Relaxed crystal structures

LaPd4P2 (P42/mnm), relaxed in r2SCAN:
{"group": "P4_2/mnm", "cell": {"a": 7.836, "c": 3.817}, "sites": [["La", "2a", 0, 0, 0], ["Pd", "8i", 0.1622, 0.5918, 0], ["P", "4f", 0.2795, 0.2795, 0]]}

Sr3Pd4P4 (Pmmm), relaxed in r2SCAN:
{"group": "Pmmm", "cell": {"a": 4.167, "b": 4.27, "c": 12.244}, "sites": [["Sr", "1a", 0, 0, 0], ["Sr", "2s", 0.5, 0, 0.2958], ["Pd", "1c", 0, 0, 0.5], ["Pd", "1h", 0.5, 0.5, 0.5], ["Pd", "2r", 0, 0.5, 0.1902], ["P", "2r", 0, 0.5, 0.3872], ["P", "2t", 0.5, 0.5, 0.0935]]}

Sr3Pd4P4 (Immm), relaxed in r2SCAN:
{"group": "Immm", "cell": {"a": 4.218, "b": 4.318, "c": 23.998}, "sites": [["Sr", "2a", 0, 0, 0], ["Sr", "4j", 0.5, 0, 0.1467], ["Pd", "4i", 0, 0, 0.2489], ["Pd", "4j", 0.5, 0, 0.4029], ["P", "4j", 0.5, 0, 0.3035], ["P", "4i", 0, 0, 0.4519]]}

Mg3Pd20P6 (Fm-3m), relaxed in r2SCAN:
{"group": "Fm-3m", "cell": {"a": 12.02}, "sites": [["Mg", "4a", 0, 0, 0], ["Mg", "8c", 0.25, 0.25, 0.25], ["Pd", "32f", 0.3828, 0.3828, 0.3828], ["Pd", "48h", 0, 0.1715, 0.1715], ["P", "24e", 0.2646, 0, 0]]}

Pd20Hg3P6 (Fm-3m), relaxed in r2SCAN:
{"group": "Fm-3m", "cell": {"a": 12.098}, "sites": [["Hg", "4a", 0, 0, 0], ["Hg", "8c", 0.25, 0.25, 0.25], ["Pd", "32f", 0.3837, 0.3837, 0.3837], ["Pd", "48h", 0, 0.1711, 0.1711], ["P", "24e", 0.2677, 0, 0]]}

Pd20Zn3P6 (Fm-3m), relaxed in r2SCAN:
{"group": "Fm-3m", "cell": {"a": 11.964}, "sites": [["Zn", "4a", 0, 0, 0], ["Zn", "8c", 0.25, 0.25, 0.25], ["Pd", "32f", 0.38, 0.38, 0.38], ["Pd", "48h", 0, 0.1703, 0.1703], ["P", "24e", 0.2677, 0, 0]]}
